Relaxed surfaces of Mn5Al8 (C2/m)

Miller indices refer to the conventional cell with roughly a = 16.0 Å, b = 3.7 Å, c = 6.1 Å, beta = 94.4°. A slab's termination, or an adsorbate's site, needn't be the most stable one. Unless it was free, the lattice is the bulk crystal's, which may come from another functional.

A (31-2) slab with F added as an adsorbate (64 Al, 1 F and 40 Mn atoms, net moment 0.2 μB), relaxed in r2SCAN with the first 52 atoms held:
105
Lattice="9.5896 0 0 -0.1007 17.1278 0 0 0 21.0256" pbc="T T F"
Al 8.756 3.084 5.831
Al 1.794 3.785 5.846
Al 9.433 5.771 5.785
Al 5.015 7.059 5.817
Mn 7.624 7.752 5.821
Al 3.911 11.648 5.831
Al 6.538 12.348 5.846
Al 4.588 14.335 5.785
Al 0.17 15.623 5.817
Mn 2.779 16.316 5.821
Mn 8.067 0.5 5.935
Al 1.07 1.155 5.861
Al 6.192 2.484 5.875
Al 4.345 4.435 5.855
Mn 2.457 6.425 5.91
Al 0.624 8.414 5.857
Mn 3.222 9.064 5.935
Al 5.815 9.719 5.861
Al 1.346 11.048 5.875
Al 9.089 12.999 5.855
Mn 7.201 14.989 5.91
Al 5.369 16.978 5.857
Mn 3.626 1.814 5.954
Mn 6.925 5.113 5.992
Mn 8.371 10.378 5.954
Mn 2.08 13.677 5.992
Al 8.47 4.585 8.135
Al 1.437 5.273 8.135
Al 6.538 6.658 8.07
Mn 9.132 7.206 8.134
Al 2.122 7.892 8.145
Al 3.625 13.149 8.135
Al 6.181 13.837 8.135
Al 1.693 15.222 8.07
Mn 4.287 15.77 8.134
Al 6.867 16.456 8.145
Mn 9.574 0.01 8.155
Al 2.556 0.68 8.159
Mn 5.158 1.343 8.208
Al 7.749 1.919 8.202
Mn 0.697 2.651 8.161
Al 3.288 3.283 8.176
Al 5.867 3.93 8.156
Mn 4.03 5.903 8.183
Mn 4.729 8.574 8.155
Al 7.301 9.244 8.159
Mn 0.313 9.907 8.208
Al 2.904 10.483 8.202
Mn 5.441 11.215 8.161
Al 8.032 11.847 8.176
Al 1.022 12.494 8.156
Mn 8.774 14.467 8.183
Mn 7.409 3.453 10.338
Al 8.151 6.072 10.345
Al 3.695 7.434 10.318
Mn 6.281 8.011 10.305
Mn 2.567 12.02 10.333
Al 3.3 14.647 10.344
Al 8.429 16.002 10.32
Mn 1.432 16.579 10.317
Al 4.136 0.118 10.363
Mn 6.714 0.787 10.366
Al 9.317 1.466 10.381
Mn 2.308 2.155 10.389
Al 0.412 4.085 10.391
Al 2.968 4.774 10.388
Al 5.573 5.423 10.365
Mn 1.151 6.709 10.367
Al 8.881 8.682 10.371
Mn 1.869 9.345 10.361
Al 4.471 10.028 10.364
Al 5.146 12.661 10.374
Al 7.704 13.336 10.413
Al 0.727 13.996 10.363
Mn 5.889 15.277 10.352
Al 4.901 2.7 10.454
Mn 7.057 10.741 10.458
Al 0.062 11.264 10.47
Mn 4.513 4.24 12.531
Mn 8.215 0.304 12.588
Mn 8.981 2.932 12.612
Al 5.25 6.861 12.645
Mn 7.813 7.529 12.564
Mn 3.379 8.842 12.575
Al 5.959 9.473 12.616
Mn 4.155 11.483 12.575
Mn 9.304 12.84 12.558
Al 0.408 15.452 12.646
Mn 2.967 16.109 12.562
Al 1.228 0.947 12.671
Mn 3.809 1.61 12.703
Al 6.423 2.3 12.708
Al 2.002 3.586 12.739
Al 7.097 4.918 12.666
Al 0.056 5.569 12.678
Al 2.688 6.269 12.693
Al 0.793 8.191 12.661
Mn 8.603 10.119 12.735
Al 1.631 10.85 12.675
Al 2.269 13.477 12.664
Al 4.803 14.152 12.671
Al 7.408 14.874 12.669
Al 5.514 16.785 12.656
Al 6.682 12.204 12.778
F 7.878 11.752 14.048

A (31-2) slab with F added as an adsorbate (64 Al, 1 F and 40 Mn atoms, net moment 0.6 μB), relaxed in r2SCAN with the first 52 atoms held:
105
Lattice="9.5896 0 0 -0.1007 17.1278 0 0 0 21.0256" pbc="T T F"
Al 8.756 3.084 5.831
Al 1.794 3.785 5.846
Al 9.433 5.771 5.785
Al 5.015 7.059 5.817
Mn 7.624 7.752 5.821
Al 3.911 11.648 5.831
Al 6.538 12.348 5.846
Al 4.588 14.335 5.785
Al 0.17 15.623 5.817
Mn 2.779 16.316 5.821
Mn 8.067 0.5 5.935
Al 1.07 1.155 5.861
Al 6.192 2.484 5.875
Al 4.345 4.435 5.855
Mn 2.457 6.425 5.91
Al 0.624 8.414 5.857
Mn 3.222 9.064 5.935
Al 5.815 9.719 5.861
Al 1.346 11.048 5.875
Al 9.089 12.999 5.855
Mn 7.201 14.989 5.91
Al 5.369 16.978 5.857
Mn 3.626 1.814 5.954
Mn 6.925 5.113 5.992
Mn 8.371 10.378 5.954
Mn 2.08 13.677 5.992
Al 8.47 4.585 8.135
Al 1.437 5.273 8.135
Al 6.538 6.658 8.07
Mn 9.132 7.206 8.134
Al 2.122 7.892 8.145
Al 3.625 13.149 8.135
Al 6.181 13.837 8.135
Al 1.693 15.222 8.07
Mn 4.287 15.77 8.134
Al 6.867 16.456 8.145
Mn 9.574 0.01 8.155
Al 2.556 0.68 8.159
Mn 5.158 1.343 8.208
Al 7.749 1.919 8.202
Mn 0.697 2.651 8.161
Al 3.288 3.283 8.176
Al 5.867 3.93 8.156
Mn 4.03 5.903 8.183
Mn 4.729 8.574 8.155
Al 7.301 9.244 8.159
Mn 0.313 9.907 8.208
Al 2.904 10.483 8.202
Mn 5.441 11.215 8.161
Al 8.032 11.847 8.176
Al 1.022 12.494 8.156
Mn 8.774 14.467 8.183
Al 4.12 0.123 10.338
Mn 7.415 3.454 10.338
Al 8.153 6.074 10.347
Al 3.689 7.439 10.322
Mn 6.282 8.011 10.316
Mn 2.565 12.018 10.341
Al 3.289 14.643 10.324
Al 8.427 16 10.324
Mn 1.417 16.579 10.318
Mn 6.701 0.78 10.411
Al 9.328 1.481 10.357
Mn 2.313 2.163 10.388
Al 4.906 2.705 10.448
Al 0.419 4.091 10.388
Al 2.972 4.776 10.387
Al 5.576 5.43 10.366
Mn 1.153 6.71 10.361
Al 8.883 8.677 10.365
Mn 1.864 9.349 10.373
Al 4.47 10.021 10.378
Mn 7.052 10.706 10.389
Al 5.157 12.626 10.366
Al 7.711 13.315 10.373
Al 0.719 13.988 10.371
Al 0.055 11.261 10.458
Mn 5.894 15.276 10.451
Mn 8.309 0.348 12.525
Mn 4.517 4.254 12.527
Mn 9.245 12.807 12.547
Mn 2.978 16.1 12.531
Mn 8.996 2.949 12.609
Al 5.247 6.872 12.648
Mn 7.814 7.541 12.57
Mn 3.366 8.852 12.593
Mn 4.126 11.475 12.606
Al 4.735 14.067 12.578
Al 0.41 15.445 12.64
Al 1.267 0.958 12.655
Mn 3.827 1.614 12.666
Al 6.43 2.318 12.692
Al 2.02 3.591 12.739
Al 7.098 4.929 12.671
Al 0.06 5.573 12.678
Al 2.685 6.275 12.691
Al 0.778 8.197 12.666
Al 5.967 9.498 12.666
Mn 8.556 10.156 12.705
Al 1.57 10.854 12.71
Al 6.738 12.133 12.733
Al 2.218 13.475 12.671
Al 7.455 14.775 12.682
Al 5.469 16.807 12.659
F 6.709 16.033 13.89

A (31-2) slab with F added as an adsorbate (64 Al, 1 F and 40 Mn atoms, net moment 0.3 μB), relaxed in r2SCAN with the first 52 atoms held:
105
Lattice="9.5896 0 0 -0.1007 17.1278 0 0 0 21.0256" pbc="T T F"
Al 8.756 3.084 5.831
Al 1.794 3.785 5.846
Al 9.433 5.771 5.785
Al 5.015 7.059 5.817
Mn 7.624 7.752 5.821
Al 3.911 11.648 5.831
Al 6.538 12.348 5.846
Al 4.588 14.335 5.785
Al 0.17 15.623 5.817
Mn 2.779 16.316 5.821
Mn 8.067 0.5 5.935
Al 1.07 1.155 5.861
Al 6.192 2.484 5.875
Al 4.345 4.435 5.855
Mn 2.457 6.425 5.91
Al 0.624 8.414 5.857
Mn 3.222 9.064 5.935
Al 5.815 9.719 5.861
Al 1.346 11.048 5.875
Al 9.089 12.999 5.855
Mn 7.201 14.989 5.91
Al 5.369 16.978 5.857
Mn 3.626 1.814 5.954
Mn 6.925 5.113 5.992
Mn 8.371 10.378 5.954
Mn 2.08 13.677 5.992
Al 8.47 4.585 8.135
Al 1.437 5.273 8.135
Al 6.538 6.658 8.07
Mn 9.132 7.206 8.134
Al 2.122 7.892 8.145
Al 3.625 13.149 8.135
Al 6.181 13.837 8.135
Al 1.693 15.222 8.07
Mn 4.287 15.77 8.134
Al 6.867 16.456 8.145
Mn 9.574 0.01 8.155
Al 2.556 0.68 8.159
Mn 5.158 1.343 8.208
Al 7.749 1.919 8.202
Mn 0.697 2.651 8.161
Al 3.288 3.283 8.176
Al 5.867 3.93 8.156
Mn 4.03 5.903 8.183
Mn 4.729 8.574 8.155
Al 7.301 9.244 8.159
Mn 0.313 9.907 8.208
Al 2.904 10.483 8.202
Mn 5.441 11.215 8.161
Al 8.032 11.847 8.176
Al 1.022 12.494 8.156
Mn 8.774 14.467 8.183
Al 4.125 0.125 10.334
Mn 6.723 0.798 10.337
Mn 7.41 3.454 10.336
Al 8.153 6.068 10.344
Al 3.692 7.438 10.321
Mn 6.283 8 10.309
Mn 2.571 12.018 10.348
Al 8.426 16.001 10.319
Mn 1.425 16.575 10.327
Al 9.316 1.467 10.372
Mn 2.305 2.153 10.385
Al 0.414 4.083 10.386
Al 2.97 4.772 10.386
Al 5.572 5.424 10.363
Mn 1.155 6.703 10.36
Al 8.89 8.669 10.363
Mn 1.87 9.346 10.37
Al 4.479 10.032 10.382
Mn 7.061 10.692 10.362
Al 5.159 12.655 10.421
Al 7.711 13.335 10.407
Al 0.729 13.986 10.383
Al 3.312 14.633 10.362
Al 4.903 2.696 10.459
Al 0.057 11.262 10.457
Mn 5.894 15.269 10.464
Mn 4.511 4.251 12.527
Mn 9.264 12.798 12.549
Al 5.508 16.882 12.539
Mn 8.21 0.291 12.551
Mn 8.978 2.929 12.605
Al 5.25 6.863 12.644
Mn 7.824 7.525 12.566
Mn 3.378 8.851 12.589
Mn 4.154 11.49 12.632
Al 6.782 12.035 12.637
Mn 2.979 16.118 12.569
Al 1.216 0.946 12.664
Mn 3.796 1.632 12.702
Al 6.425 2.313 12.708
Al 1.999 3.591 12.738
Al 7.096 4.921 12.666
Al 0.059 5.564 12.675
Al 2.687 6.27 12.691
Al 0.792 8.186 12.662
Al 5.985 9.469 12.651
Mn 8.588 10.128 12.689
Al 1.587 10.856 12.708
Al 2.272 13.477 12.692
Al 0.396 15.426 12.676
Al 4.81 14.11 12.791
Al 7.446 14.816 12.788
F 6.118 14.514 14.096

A (31-2) slab (64 Al and 40 Mn atoms), relaxed in r2SCAN with the first 52 atoms held:
104
Lattice="9.5896 0 0 -0.1007 17.1278 0 0 0 21.0256" pbc="T T F"
Al 8.756 3.084 5.831
Al 1.794 3.785 5.846
Al 9.433 5.771 5.785
Al 5.015 7.059 5.817
Mn 7.624 7.752 5.821
Al 3.911 11.648 5.831
Al 6.538 12.348 5.846
Al 4.588 14.335 5.785
Al 0.17 15.623 5.817
Mn 2.779 16.316 5.821
Mn 8.067 0.5 5.935
Al 1.07 1.155 5.861
Al 6.192 2.484 5.875
Al 4.345 4.435 5.855
Mn 2.457 6.425 5.91
Al 0.624 8.414 5.857
Mn 3.222 9.064 5.935
Al 5.815 9.719 5.861
Al 1.346 11.048 5.875
Al 9.089 12.999 5.855
Mn 7.201 14.989 5.91
Al 5.369 16.978 5.857
Mn 3.626 1.814 5.954
Mn 6.925 5.113 5.992
Mn 8.371 10.378 5.954
Mn 2.08 13.677 5.992
Al 8.47 4.585 8.135
Al 1.437 5.273 8.135
Al 6.538 6.658 8.07
Mn 9.132 7.206 8.134
Al 2.122 7.892 8.145
Al 3.625 13.149 8.135
Al 6.181 13.837 8.135
Al 1.693 15.222 8.07
Mn 4.287 15.77 8.134
Al 6.867 16.456 8.145
Mn 9.574 0.01 8.155
Al 2.556 0.68 8.159
Mn 5.158 1.343 8.208
Al 7.749 1.919 8.202
Mn 0.697 2.651 8.161
Al 3.288 3.283 8.176
Al 5.867 3.93 8.156
Mn 4.03 5.903 8.183
Mn 4.729 8.574 8.155
Al 7.301 9.244 8.159
Mn 0.313 9.907 8.208
Al 2.904 10.483 8.202
Mn 5.441 11.215 8.161
Al 8.032 11.847 8.176
Al 1.022 12.494 8.156
Mn 8.774 14.467 8.183
Mn 7.41 3.454 10.342
Al 8.151 6.073 10.349
Al 3.69 7.438 10.323
Mn 6.281 8.015 10.318
Mn 2.565 12.018 10.341
Al 3.307 14.637 10.348
Al 8.435 16.002 10.323
Mn 1.435 16.578 10.318
Al 4.139 0.114 10.367
Mn 6.713 0.784 10.372
Al 9.317 1.466 10.381
Mn 2.309 2.152 10.391
Al 0.413 4.084 10.39
Al 2.969 4.772 10.389
Al 5.572 5.427 10.368
Mn 1.152 6.707 10.365
Al 8.884 8.678 10.367
Mn 1.867 9.347 10.371
Al 4.471 10.03 10.381
Mn 7.054 10.716 10.392
Al 5.157 12.648 10.389
Al 7.714 13.337 10.388
Al 0.727 13.991 10.367
Mn 5.897 15.271 10.366
Al 4.902 2.699 10.455
Al 0.058 11.263 10.456
Mn 4.513 4.242 12.533
Mn 9.259 12.807 12.535
Mn 8.216 0.292 12.59
Mn 8.981 2.93 12.614
Al 5.246 6.872 12.65
Mn 7.812 7.543 12.573
Mn 3.37 8.855 12.591
Mn 4.135 11.495 12.614
Al 0.402 15.436 12.647
Mn 2.968 16.106 12.573
Al 1.227 0.942 12.67
Mn 3.815 1.603 12.702
Al 6.423 2.296 12.711
Al 2.003 3.585 12.739
Al 7.094 4.92 12.671
Al 0.055 5.571 12.677
Al 2.682 6.272 12.691
Al 0.778 8.201 12.667
Al 5.969 9.505 12.672
Mn 8.561 10.166 12.706
Al 1.578 10.86 12.709
Al 6.747 12.149 12.732
Al 2.25 13.485 12.668
Al 4.799 14.135 12.679
Al 7.427 14.837 12.691
Al 5.523 16.766 12.668
